Relaxed structures from a DFT study of Al on Si's site at the Si core of the basal 30° Shockley partial in SiC (P63mc)

They can include metastable forms and reference structures, such as a clean host or a free molecule. Learned potentials proposed many of the starting structures, and made any amorphous part.

The defect in the perfect supercell (AlC448Si447, net moment 0.9 μB), relaxed in r2SCAN:
896
Lattice="18.6574 -20.1532 -1.5388 18.6574 20.1532 1.5388 0 0 12.3107" pbc="T T T"
Si 17.777 -17.625 -0.009
C 17.764 -15.725 0.009
Si 15.993 -15.112 0.001
Si 21.323 -15.112 -0.001
C 15.99 -13.222 0
C 21.324 -13.222 0.002
Si 14.215 -12.594 -0.001
Si 19.546 -12.594 0
Si 24.876 -12.596 0
C 14.214 -10.699 0
C 19.546 -10.699 0
C 24.876 -10.701 0
Si 10.662 -10.078 0
Si 15.992 -10.077 0
Si 21.323 -10.077 0.001
Si 26.653 -10.078 0
C 10.661 -8.189 0
C 15.992 -8.188 0
C 21.323 -8.188 0
C 26.653 -8.189 0
Si 7.108 -7.559 0
Si 12.438 -7.558 0
Si 17.769 -7.557 0
Si 23.1 -7.558 0
Si 28.431 -7.558 0
C 7.108 -5.665 0.001
C 12.438 -5.663 0
C 17.769 -5.662 0
C 23.1 -5.663 -0.001
C 28.43 -5.664 -0.001
Si 5.33 -5.04 0
Si 10.661 -5.04 0
Si 15.992 -5.039 0
Si 21.323 -5.039 -0.001
Si 26.654 -5.04 -0.001
Si 31.985 -5.04 -0.001
C 5.332 -3.153 0.001
C 10.662 -3.151 0.001
C 15.992 -3.151 0
C 21.323 -3.15 0
C 26.653 -3.151 -0.001
C 31.984 -3.152 -0.001
Si 3.55 -2.52 0.001
Si 8.884 -2.52 0.001
Si 14.215 -2.52 0
Si 19.546 -2.52 0
Si 24.877 -2.52 -0.001
Si 30.208 -2.52 -0.002
C 35.446 -0.66 -0.003
C 3.554 -0.628 0.003
C 8.886 -0.625 0.002
C 14.216 -0.625 0.001
C 19.546 -0.625 0
C 24.876 -0.625 -0.001
C 30.204 -0.626 -0.001
Al 0.003 -0.006 0.005
Si 5.326 -0.002 0.003
Si 10.662 -0.002 0.001
Si 15.992 -0.002 0.001
Si 21.323 -0.001 0
Si 26.654 -0.001 -0.001
Si 31.986 -0.002 -0.001
C 18.657 -18.266 1.538
Si 20.433 -17.635 1.538
C 15.102 -15.739 1.539
C 20.434 -15.737 1.539
Si 18.655 -15.111 1.539
C 13.326 -13.226 1.539
C 18.659 -13.222 1.541
C 23.988 -13.226 1.54
Si 16.881 -12.594 1.538
Si 22.211 -12.594 1.54
C 11.55 -10.701 1.539
C 16.88 -10.699 1.539
C 22.212 -10.699 1.54
Si 13.327 -10.077 1.539
Si 18.658 -10.077 1.539
Si 23.988 -10.077 1.539
C 7.996 -8.19 1.539
C 13.326 -8.188 1.539
C 18.657 -8.187 1.539
C 23.988 -8.188 1.539
C 29.319 -8.19 1.538
Si 9.773 -7.558 1.539
Si 15.104 -7.557 1.539
Si 20.434 -7.557 1.539
Si 25.765 -7.558 1.539
C 9.773 -5.664 1.539
C 15.104 -5.663 1.539
C 20.434 -5.662 1.538
C 25.765 -5.663 1.538
C 31.095 -5.665 1.538
Si 7.995 -5.04 1.539
Si 13.326 -5.039 1.539
Si 18.657 -5.039 1.538
Si 23.988 -5.039 1.538
Si 29.319 -5.04 1.538
C 7.997 -3.152 1.54
C 13.327 -3.151 1.539
C 18.658 -3.15 1.539
C 23.988 -3.151 1.538
C 29.318 -3.152 1.538
Si 6.218 -2.52 1.54
Si 11.55 -2.52 1.54
Si 16.881 -2.52 1.539
Si 22.211 -2.52 1.538
Si 27.542 -2.52 1.538
Si 32.873 -2.518 1.538
C 6.222 -0.625 1.541
C 11.551 -0.625 1.54
C 16.881 -0.625 1.539
C 22.211 -0.625 1.538
C 27.541 -0.625 1.538
C 32.858 -0.626 1.547
Si 7.996 -0.001 1.541
Si 13.327 -0.002 1.54
Si 18.658 -0.001 1.539
Si 23.988 -0.001 1.538
Si 29.319 -0.001 1.538
Si 34.648 -0.006 1.532
C 2.665 1.887 1.54
C 7.996 1.887 1.54
C 13.327 1.887 1.539
C 18.658 1.887 1.539
C 23.988 1.887 1.538
C 29.319 1.888 1.538
C 34.65 1.888 1.538
Si 4.438 2.517 1.541
Si 9.772 2.518 1.54
Si 15.104 2.518 1.539
Si 20.434 2.518 1.539
Si 25.765 2.519 1.538
Si 31.098 2.518 1.538
C 4.444 4.414 1.54
C 9.773 4.413 1.54
C 15.103 4.412 1.539
C 20.434 4.412 1.538
C 25.765 4.413 1.538
C 31.096 4.414 1.538
Si 7.995 5.037 1.539
Si 13.326 5.036 1.539
Si 18.657 5.036 1.538
Si 23.988 5.037 1.538
Si 29.32 5.037 1.538
C 7.996 6.926 1.539
C 13.326 6.925 1.539
C 18.657 6.924 1.539
C 23.988 6.925 1.538
C 29.319 6.926 1.538
Si 11.549 7.556 1.539
Si 16.88 7.556 1.539
Si 22.211 7.556 1.538
Si 27.542 7.557 1.538
C 16.881 9.449 1.539
C 22.211 9.45 1.539
C 11.55 9.45 1.539
C 27.542 9.451 1.539
Si 13.327 10.074 1.539
Si 18.658 10.074 1.539
Si 23.988 10.074 1.539
C 13.326 11.962 1.538
C 18.657 11.961 1.539
C 23.989 11.961 1.539
Si 15.104 12.594 1.538
Si 20.434 12.595 1.539
C 15.103 14.486 1.538
C 20.434 14.487 1.539
Si 18.656 15.122 1.538
C 18.658 17.009 1.54
Si 16.866 17.64 1.535
C 0.932 -0.658 1.614
Si 2.66 -0.009 1.553
Si 17.772 -17.635 3.075
C 17.769 -15.738 3.078
Si 15.993 -15.116 3.077
Si 21.321 -15.116 3.077
C 15.992 -13.226 3.077
C 21.323 -13.226 3.078
Si 14.216 -12.596 3.077
Si 19.546 -12.594 3.078
Si 24.876 -12.596 3.078
C 14.215 -10.701 3.078
C 19.547 -10.699 3.078
C 24.877 -10.701 3.078
Si 10.662 -10.078 3.078
Si 15.992 -10.077 3.078
Si 21.323 -10.076 3.078
Si 26.653 -10.078 3.078
C 10.661 -8.189 3.078
C 15.992 -8.188 3.078
C 21.323 -8.187 3.078
C 26.653 -8.189 3.077
Si 7.108 -7.559 3.078
Si 12.438 -7.558 3.078
Si 17.769 -7.557 3.078
Si 23.1 -7.558 3.078
Si 28.43 -7.559 3.077
C 7.108 -5.665 3.078
C 12.438 -5.663 3.078
C 17.769 -5.662 3.078
C 23.1 -5.663 3.077
C 28.43 -5.664 3.077
Si 5.33 -5.04 3.078
Si 10.661 -5.04 3.078
Si 15.992 -5.039 3.078
Si 21.323 -5.039 3.077
Si 26.654 -5.04 3.077
Si 31.984 -5.041 3.076
C 5.333 -3.153 3.08
C 10.662 -3.151 3.079
C 15.992 -3.151 3.078
C 21.323 -3.15 3.077
C 26.653 -3.151 3.077
C 31.982 -3.153 3.078
Si 3.555 -2.517 3.077
Si 8.885 -2.52 3.079
Si 14.215 -2.52 3.078
Si 19.546 -2.52 3.077
Si 24.877 -2.52 3.077
Si 30.207 -2.52 3.077
C 3.572 -0.625 3.088
C 8.886 -0.625 3.079
C 14.216 -0.625 3.078
C 19.546 -0.625 3.078
C 24.876 -0.625 3.077
C 30.202 -0.626 3.079
C 35.538 -0.628 3.077
Si 0.014 -0.009 3.078
Si 5.337 -0.001 3.084
Si 10.662 -0.001 3.079
Si 15.992 -0.001 3.078
Si 21.323 -0.001 3.077
Si 26.654 -0.001 3.077
Si 31.981 0 3.081
C 5.333 1.888 3.08
C 10.662 1.887 3.079
C 15.992 1.887 3.078
C 21.323 1.887 3.077
C 26.653 1.887 3.077
C 31.983 1.888 3.078
Si 7.107 2.519 3.079
Si 12.438 2.518 3.078
Si 17.769 2.518 3.078
Si 23.1 2.518 3.077
Si 28.431 2.519 3.077
Si 33.765 2.518 3.074
C 7.108 4.414 3.079
C 12.438 4.412 3.078
C 17.769 4.412 3.078
C 23.1 4.413 3.077
C 28.43 4.413 3.077
Si 5.33 5.037 3.078
Si 10.661 5.037 3.078
Si 15.992 5.036 3.078
Si 21.323 5.036 3.077
Si 26.654 5.037 3.077
Si 31.985 5.037 3.077
C 10.661 6.925 3.078
C 15.992 6.924 3.078
C 21.323 6.924 3.077
C 26.654 6.925 3.077
Si 8.884 7.557 3.078
Si 14.215 7.556 3.078
Si 19.546 7.556 3.077
Si 24.877 7.556 3.077
Si 30.208 7.557 3.077
C 14.215 9.45 3.078
C 19.546 9.449 3.078
C 8.884 9.451 3.078
C 24.877 9.45 3.078
Si 10.661 10.075 3.078
Si 15.992 10.074 3.078
Si 21.323 10.074 3.078
Si 26.654 10.075 3.078
C 15.992 11.961 3.077
C 21.323 11.962 3.078
Si 12.439 12.594 3.077
Si 17.77 12.595 3.077
Si 23.1 12.593 3.078
C 17.769 14.487 3.077
C 23.102 14.486 3.078
Si 15.992 15.111 3.078
Si 21.323 15.112 3.078
C 15.989 16.992 3.081
C 21.328 16.993 3.079
Si 19.551 17.643 3.088
C 18.656 -18.264 4.616
Si 20.433 -17.636 4.618
C 15.103 -15.739 4.616
C 20.434 -15.739 4.617
Si 18.656 -15.116 4.616
C 13.327 -13.227 4.616
C 18.658 -13.225 4.617
C 23.988 -13.227 4.617
Si 16.881 -12.596 4.616
Si 22.211 -12.596 4.617
C 11.55 -10.701 4.616
C 16.881 -10.7 4.616
C 22.212 -10.7 4.617
Si 13.327 -10.078 4.617
Si 18.658 -10.076 4.617
Si 23.988 -10.077 4.617
C 7.996 -8.19 4.617
C 13.327 -8.189 4.617
C 18.657 -8.187 4.617
C 23.988 -8.188 4.616
C 29.318 -8.19 4.616
Si 9.773 -7.558 4.617
Si 15.104 -7.557 4.617
Si 20.434 -7.557 4.617
Si 25.765 -7.558 4.616
C 9.773 -5.664 4.617
C 15.104 -5.663 4.617
C 20.434 -5.662 4.616
C 25.765 -5.663 4.616
C 31.095 -5.665 4.616
Si 7.996 -5.04 4.617
Si 13.327 -5.039 4.617
Si 18.657 -5.039 4.616
Si 23.988 -5.039 4.616
Si 29.319 -5.04 4.615
C 7.998 -3.152 4.618
C 13.327 -3.151 4.617
C 18.658 -3.15 4.616
C 23.988 -3.151 4.616
C 29.317 -3.152 4.616
Si 6.22 -2.52 4.618
Si 11.55 -2.52 4.617
Si 16.881 -2.52 4.617
Si 22.211 -2.52 4.616
Si 27.541 -2.52 4.615
Si 32.872 -2.52 4.615
C 0.887 -0.625 4.63
C 6.227 -0.625 4.621
C 11.551 -0.625 4.617
C 16.881 -0.625 4.617
C 22.211 -0.625 4.616
C 27.54 -0.625 4.616
C 32.871 -0.626 4.616
Si 2.666 -0.003 4.619
Si 7.999 -0.001 4.62
Si 13.327 -0.001 4.617
Si 18.658 -0.001 4.617
Si 23.988 -0.001 4.616
Si 29.318 -0.001 4.617
Si 34.653 -0.002 4.613
C 2.665 1.887 4.618
C 7.997 1.888 4.618
C 13.327 1.887 4.617
C 18.658 1.887 4.616
C 23.988 1.887 4.616
C 29.318 1.888 4.616
C 34.649 1.887 4.615
Si 4.441 2.518 4.618
Si 9.773 2.519 4.618
Si 15.104 2.518 4.617
Si 20.434 2.518 4.616
Si 25.765 2.519 4.616
Si 31.097 2.519 4.616
C 4.442 4.414 4.617
C 9.773 4.413 4.617
C 15.104 4.412 4.617
C 20.434 4.412 4.616
C 25.765 4.413 4.616
C 31.095 4.414 4.616
Si 7.995 5.037 4.617
Si 13.326 5.036 4.617
Si 18.657 5.036 4.616
Si 23.988 5.037 4.616
Si 29.319 5.037 4.616
C 7.996 6.926 4.617
C 13.326 6.925 4.617
C 18.657 6.924 4.616
C 23.988 6.925 4.616
C 29.319 6.926 4.616
Si 11.55 7.556 4.617
Si 16.881 7.556 4.616
Si 22.211 7.556 4.616
Si 27.542 7.557 4.616
C 16.881 9.449 4.616
C 22.211 9.45 4.617
C 11.55 9.45 4.617
C 27.542 9.451 4.617
Si 13.327 10.074 4.617
Si 18.658 10.074 4.617
Si 23.988 10.074 4.617
C 13.326 11.962 4.616
C 18.657 11.961 4.616
C 23.988 11.962 4.617
Si 15.104 12.593 4.617
Si 20.434 12.594 4.617
C 15.102 14.485 4.617
C 20.434 14.486 4.617
Si 18.655 15.112 4.617
C 18.655 16.992 4.621
Si 16.881 17.632 4.613
Si 17.771 -17.635 6.159
C 17.769 -15.738 6.154
Si 15.992 -15.116 6.155
Si 21.321 -15.116 6.157
C 15.992 -13.226 6.155
C 21.323 -13.226 6.155
Si 14.216 -12.596 6.155
Si 19.546 -12.594 6.155
Si 24.876 -12.596 6.155
C 14.215 -10.701 6.155
C 19.546 -10.699 6.155
C 24.877 -10.701 6.155
Si 10.662 -10.078 6.155
Si 15.992 -10.077 6.155
Si 21.323 -10.076 6.155
Si 26.653 -10.078 6.155
C 10.661 -8.189 6.155
C 15.992 -8.188 6.155
C 21.323 -8.187 6.155
C 26.653 -8.189 6.155
Si 7.107 -7.558 6.156
Si 12.438 -7.558 6.156
Si 17.769 -7.557 6.155
Si 23.1 -7.558 6.155
Si 28.43 -7.559 6.155
C 7.108 -5.664 6.156
C 12.438 -5.663 6.156
C 17.769 -5.662 6.155
C 23.1 -5.663 6.155
C 28.43 -5.664 6.154
Si 5.329 -5.039 6.156
Si 10.661 -5.04 6.156
Si 15.992 -5.039 6.155
Si 21.323 -5.039 6.155
Si 26.653 -5.04 6.154
Si 31.984 -5.041 6.154
C 5.331 -3.151 6.156
C 10.662 -3.151 6.156
C 15.992 -3.151 6.156
C 21.323 -3.15 6.155
C 26.653 -3.151 6.154
C 31.983 -3.153 6.154
Si 3.552 -2.519 6.156
Si 8.885 -2.52 6.156
Si 14.216 -2.52 6.156
Si 19.546 -2.52 6.155
Si 24.876 -2.52 6.154
Si 30.207 -2.52 6.154
C 3.557 -0.625 6.158
C 8.889 -0.625 6.157
C 14.216 -0.625 6.156
C 19.546 -0.625 6.155
C 24.875 -0.625 6.155
C 30.206 -0.626 6.154
C 35.536 -0.626 6.154
Si 0.001 0 6.156
Si 5.332 -0.001 6.158
Si 10.664 -0.001 6.157
Si 15.993 -0.001 6.156
Si 21.323 -0.001 6.155
Si 26.652 -0.001 6.155
Si 31.986 -0.001 6.155
C 5.331 1.888 6.157
C 10.662 1.887 6.156
C 15.992 1.887 6.156
C 21.323 1.887 6.155
C 26.653 1.887 6.154
C 31.984 1.888 6.154
Si 7.107 2.518 6.157
Si 12.439 2.518 6.156
Si 17.769 2.518 6.155
Si 23.1 2.518 6.155
Si 28.43 2.519 6.155
Si 33.764 2.518 6.155
C 7.108 4.413 6.156
C 12.438 4.413 6.156
C 17.769 4.412 6.155
C 23.1 4.413 6.155
C 28.43 4.414 6.154
Si 5.329 5.037 6.156
Si 10.661 5.037 6.156
Si 15.992 5.036 6.155
Si 21.323 5.036 6.155
Si 26.654 5.037 6.154
Si 31.985 5.037 6.154
C 10.661 6.925 6.156
C 15.992 6.924 6.155
C 21.323 6.924 6.155
C 26.653 6.925 6.155
Si 8.884 7.557 6.155
Si 14.215 7.556 6.155
Si 19.546 7.556 6.155
Si 24.877 7.556 6.155
Si 30.208 7.557 6.155
C 14.215 9.45 6.155
C 19.546 9.449 6.155
C 8.884 9.451 6.155
C 24.877 9.45 6.155
Si 10.661 10.075 6.155
Si 15.992 10.073 6.155
Si 21.323 10.074 6.155
Si 26.654 10.075 6.156
C 15.992 11.96 6.155
C 21.323 11.962 6.156
Si 12.438 12.594 6.155
Si 17.769 12.592 6.156
Si 23.099 12.595 6.156
C 17.767 14.484 6.156
C 23.099 14.489 6.156
Si 15.992 15.112 6.154
Si 21.321 15.114 6.155
C 15.991 17 6.155
C 21.323 17.002 6.156
Si 19.543 17.636 6.155
C 18.656 -18.265 7.695
Si 20.432 -17.635 7.699
C 15.102 -15.739 7.693
C 20.434 -15.737 7.696
Si 18.655 -15.112 7.693
C 13.326 -13.226 7.694
C 18.659 -13.222 7.692
C 23.988 -13.227 7.694
Si 16.881 -12.594 7.694
Si 22.211 -12.594 7.694
C 11.55 -10.701 7.694
C 16.88 -10.699 7.694
C 22.212 -10.699 7.694
Si 13.327 -10.077 7.694
Si 18.658 -10.077 7.694
Si 23.988 -10.077 7.694
C 7.996 -8.19 7.694
C 13.327 -8.188 7.694
C 18.657 -8.187 7.694
C 23.988 -8.188 7.694
C 29.318 -8.19 7.694
Si 9.773 -7.558 7.695
Si 15.104 -7.557 7.694
Si 20.434 -7.557 7.694
Si 25.765 -7.558 7.694
C 9.773 -5.664 7.695
C 15.104 -5.663 7.694
C 20.434 -5.662 7.694
C 25.765 -5.663 7.693
C 31.094 -5.665 7.693
Si 7.996 -5.04 7.694
Si 13.327 -5.039 7.694
Si 18.657 -5.039 7.694
Si 23.988 -5.039 7.693
Si 29.319 -5.04 7.693
C 7.997 -3.152 7.695
C 13.327 -3.151 7.695
C 18.658 -3.15 7.694
C 23.988 -3.151 7.694
C 29.317 -3.152 7.692
Si 6.219 -2.52 7.695
Si 11.55 -2.52 7.695
Si 16.881 -2.52 7.694
Si 22.211 -2.52 7.694
Si 27.541 -2.52 7.693
Si 32.872 -2.52 7.692
C 0.887 -0.625 7.681
C 6.226 -0.626 7.694
C 11.551 -0.625 7.696
C 16.881 -0.625 7.694
C 22.211 -0.625 7.694
C 27.54 -0.626 7.692
C 32.87 -0.626 7.692
Si 2.665 -0.002 7.697
Si 7.999 -0.001 7.696
Si 13.328 -0.002 7.695
Si 18.658 -0.001 7.694
Si 23.988 -0.001 7.694
Si 29.317 -0.001 7.692
Si 34.652 -0.002 7.697
C 2.665 1.888 7.696
C 7.997 1.888 7.695
C 13.327 1.887 7.695
C 18.658 1.887 7.694
C 23.988 1.887 7.694
C 29.318 1.888 7.692
C 34.649 1.887 7.694
Si 4.441 2.518 7.696
Si 9.773 2.519 7.695
Si 15.104 2.518 7.695
Si 20.434 2.518 7.694
Si 25.765 2.519 7.694
Si 31.097 2.519 7.693
C 4.442 4.414 7.695
C 9.773 4.413 7.695
C 15.104 4.412 7.694
C 20.434 4.412 7.694
C 25.765 4.413 7.693
C 31.095 4.414 7.693
Si 7.995 5.037 7.694
Si 13.326 5.036 7.694
Si 18.657 5.036 7.694
Si 23.988 5.037 7.694
Si 29.319 5.037 7.693
C 7.996 6.926 7.695
C 13.326 6.925 7.694
C 18.657 6.924 7.694
C 23.988 6.925 7.694
C 29.319 6.926 7.694
Si 11.55 7.556 7.694
Si 16.881 7.555 7.694
Si 22.211 7.556 7.694
Si 27.542 7.557 7.694
C 16.881 9.449 7.694
C 22.212 9.45 7.694
C 11.55 9.45 7.694
C 27.542 9.451 7.694
Si 13.327 10.074 7.694
Si 18.658 10.073 7.694
Si 23.988 10.075 7.694
C 13.326 11.962 7.694
C 18.658 11.96 7.694
C 23.988 11.963 7.694
Si 15.104 12.593 7.694
Si 20.434 12.594 7.694
C 15.102 14.486 7.693
C 20.434 14.488 7.694
Si 18.655 15.112 7.694
C 18.656 16.998 7.694
Si 16.88 17.633 7.692
Si 17.775 -17.625 9.244
C 17.764 -15.725 9.225
Si 15.992 -15.112 9.23
Si 21.323 -15.112 9.234
C 15.99 -13.222 9.233
C 21.324 -13.222 9.232
Si 14.215 -12.594 9.233
Si 19.545 -12.595 9.233
Si 24.876 -12.596 9.233
C 14.214 -10.699 9.233
C 19.546 -10.699 9.233
C 24.876 -10.701 9.233
Si 10.662 -10.078 9.233
Si 15.992 -10.077 9.233
Si 21.323 -10.077 9.233
Si 26.653 -10.078 9.233
C 10.661 -8.189 9.233
C 15.992 -8.188 9.233
C 21.323 -8.188 9.233
C 26.653 -8.189 9.233
Si 7.107 -7.559 9.233
Si 12.438 -7.558 9.233
Si 17.769 -7.557 9.233
Si 23.1 -7.558 9.233
Si 28.43 -7.559 9.233
C 7.108 -5.665 9.233
C 12.438 -5.663 9.233
C 17.769 -5.662 9.233
C 23.1 -5.663 9.232
C 28.43 -5.664 9.232
Si 5.33 -5.04 9.233
Si 10.661 -5.04 9.233
Si 15.992 -5.039 9.233
Si 21.323 -5.039 9.232
Si 26.654 -5.04 9.232
Si 31.984 -5.041 9.231
C 5.333 -3.153 9.234
C 10.662 -3.151 9.234
C 15.992 -3.151 9.233
C 21.323 -3.15 9.233
C 26.653 -3.151 9.232
C 31.982 -3.154 9.23
Si 3.553 -2.518 9.234
Si 8.884 -2.52 9.234
Si 14.216 -2.52 9.233
Si 19.546 -2.52 9.233
Si 24.877 -2.52 9.232
Si 30.206 -2.52 9.231
C 3.569 -0.625 9.228
C 8.886 -0.625 9.235
C 14.216 -0.625 9.234
C 19.546 -0.625 9.233
C 24.876 -0.625 9.232
C 30.201 -0.626 9.229
C 35.536 -0.629 9.232
Si 0.011 -0.007 9.235
Si 5.336 0 9.233
Si 10.662 -0.002 9.235
Si 15.992 -0.002 9.234
Si 21.323 -0.001 9.233
Si 26.654 -0.001 9.232
Si 31.979 0 9.228
C 5.332 1.888 9.234
C 10.662 1.887 9.234
C 15.992 1.887 9.233
C 21.323 1.887 9.233
C 26.653 1.887 9.232
C 31.982 1.888 9.23
Si 7.107 2.519 9.235
Si 12.438 2.518 9.234
Si 17.769 2.518 9.233
Si 23.1 2.518 9.233
Si 28.431 2.519 9.232
Si 33.764 2.517 9.236
C 7.108 4.414 9.233
C 12.438 4.412 9.233
C 17.769 4.412 9.233
C 23.1 4.412 9.232
C 28.43 4.413 9.232
Si 5.329 5.037 9.234
Si 10.661 5.037 9.233
Si 15.992 5.036 9.233
Si 21.323 5.036 9.232
Si 26.654 5.037 9.232
Si 31.985 5.037 9.232
C 10.661 6.925 9.233
C 15.992 6.924 9.233
C 21.323 6.924 9.233
C 26.654 6.925 9.233
Si 8.884 7.557 9.233
Si 14.215 7.556 9.233
Si 19.546 7.556 9.233
Si 24.877 7.556 9.232
Si 30.208 7.557 9.232
C 14.215 9.449 9.233
C 19.546 9.449 9.233
C 8.884 9.451 9.233
C 24.877 9.45 9.233
Si 10.661 10.075 9.233
Si 15.992 10.073 9.233
Si 21.323 10.074 9.233
Si 26.654 10.075 9.233
C 15.992 11.96 9.232
C 21.323 11.962 9.233
Si 12.438 12.594 9.232
Si 17.769 12.592 9.232
Si 23.099 12.595 9.233
C 17.767 14.484 9.231
C 23.099 14.489 9.233
Si 15.991 15.112 9.231
Si 21.321 15.114 9.234
C 15.99 16.999 9.231
C 21.322 17.002 9.234
Si 19.542 17.635 9.232
C 0.931 -0.659 10.694
C 18.656 -18.182 10.771
Si 20.422 -17.625 10.775
C 15.105 -15.737 10.771
C 20.444 -15.725 10.773
Si 18.657 -15.119 10.771
C 13.326 -13.226 10.772
C 18.658 -13.224 10.772
C 23.988 -13.227 10.772
Si 16.881 -12.595 10.771
Si 22.21 -12.595 10.772
C 11.55 -10.701 10.772
C 16.88 -10.699 10.772
C 22.211 -10.699 10.772
Si 13.327 -10.077 10.772
Si 18.658 -10.076 10.772
Si 23.988 -10.077 10.772
C 7.996 -8.19 10.772
C 13.326 -8.188 10.772
C 18.657 -8.187 10.772
C 23.988 -8.188 10.772
C 29.319 -8.19 10.771
Si 9.773 -7.558 10.772
Si 15.104 -7.557 10.772
Si 20.434 -7.557 10.772
Si 25.765 -7.558 10.772
C 9.773 -5.664 10.772
C 15.104 -5.662 10.772
C 20.434 -5.662 10.771
C 25.765 -5.663 10.771
C 31.095 -5.665 10.771
Si 7.995 -5.04 10.772
Si 13.326 -5.039 10.772
Si 18.657 -5.039 10.772
Si 23.988 -5.039 10.771
Si 29.319 -5.04 10.771
C 7.997 -3.152 10.773
C 13.327 -3.151 10.772
C 18.658 -3.15 10.772
C 23.988 -3.151 10.771
C 29.318 -3.152 10.771
Si 6.218 -2.52 10.773
Si 11.55 -2.52 10.773
Si 16.881 -2.52 10.772
Si 22.211 -2.52 10.771
Si 27.542 -2.52 10.771
Si 32.872 -2.519 10.768
C 6.221 -0.625 10.774
C 11.551 -0.625 10.773
C 16.881 -0.625 10.772
C 22.211 -0.625 10.771
C 27.541 -0.625 10.771
C 32.855 -0.626 10.76
Si 2.66 -0.007 10.768
Si 7.996 -0.001 10.774
Si 13.327 -0.002 10.773
Si 18.658 -0.001 10.772
Si 23.988 -0.001 10.771
Si 29.319 -0.001 10.77
Si 34.644 -0.007 10.779
C 2.664 1.888 10.774
C 7.996 1.887 10.773
C 13.327 1.887 10.773
C 18.658 1.887 10.772
C 23.988 1.887 10.771
C 29.319 1.887 10.771
C 34.649 1.888 10.77
Si 4.438 2.518 10.774
Si 9.772 2.518 10.773
Si 15.104 2.518 10.772
Si 20.434 2.518 10.772
Si 25.765 2.519 10.771
Si 31.098 2.518 10.771
C 4.444 4.414 10.772
C 9.773 4.413 10.773
C 15.103 4.412 10.772
C 20.434 4.412 10.771
C 25.765 4.413 10.771
C 31.096 4.414 10.771
Si 7.995 5.037 10.773
Si 13.326 5.036 10.772
Si 18.657 5.036 10.772
Si 23.988 5.037 10.771
Si 29.32 5.037 10.771
C 7.996 6.926 10.772
C 13.326 6.925 10.772
C 18.657 6.924 10.772
C 23.988 6.925 10.771
C 29.319 6.926 10.771
Si 11.549 7.556 10.772
Si 16.881 7.556 10.772
Si 22.211 7.556 10.771
Si 27.542 7.557 10.771
C 16.881 9.449 10.772
C 22.211 9.45 10.772
C 11.549 9.45 10.772
C 27.542 9.451 10.772
Si 13.326 10.074 10.772
Si 18.658 10.074 10.772
Si 23.988 10.074 10.772
C 13.326 11.962 10.771
C 18.657 11.961 10.772
C 23.988 11.962 10.772
Si 15.104 12.593 10.771
Si 20.434 12.594 10.772
C 15.102 14.484 10.769
C 20.434 14.486 10.772
Si 18.655 15.111 10.77
C 18.654 16.991 10.767
Si 16.88 17.631 10.771
C 5.33 1.887 12.312
C 10.662 1.887 12.312
C 15.992 1.887 12.311
C 21.323 1.887 12.31
C 26.654 1.887 12.31
C 31.984 1.888 12.309
Si 7.106 2.518 12.312
Si 12.438 2.518 12.311
Si 17.769 2.518 12.311
Si 23.1 2.518 12.31
Si 28.431 2.518 12.31
Si 33.766 2.518 12.31
C 7.108 4.413 12.312
C 12.438 4.412 12.311
C 17.769 4.412 12.311
C 23.1 4.413 12.31
C 28.431 4.413 12.31
Si 5.329 5.037 12.311
Si 10.661 5.037 12.311
Si 15.992 5.036 12.311
Si 21.323 5.036 12.31
Si 26.654 5.037 12.31
Si 31.987 5.037 12.31
C 10.661 6.925 12.311
C 15.992 6.924 12.311
C 21.323 6.924 12.31
C 26.654 6.925 12.31
Si 8.884 7.557 12.311
Si 14.215 7.556 12.311
Si 19.546 7.556 12.31
Si 24.877 7.556 12.31
Si 30.208 7.557 12.31
C 14.215 9.45 12.311
C 19.546 9.449 12.311
C 8.884 9.451 12.311
C 24.877 9.45 12.31
Si 10.661 10.075 12.311
Si 15.992 10.074 12.311
Si 21.323 10.074 12.311
Si 26.654 10.075 12.311
C 15.992 11.961 12.31
C 21.323 11.962 12.311
Si 12.439 12.594 12.31
Si 17.769 12.595 12.311
Si 23.1 12.593 12.311
C 17.769 14.486 12.311
C 23.101 14.486 12.311
Si 15.991 15.111 12.307
Si 21.323 15.112 12.311
C 15.988 16.991 12.305
C 21.328 16.992 12.311
Si 19.549 17.641 12.297
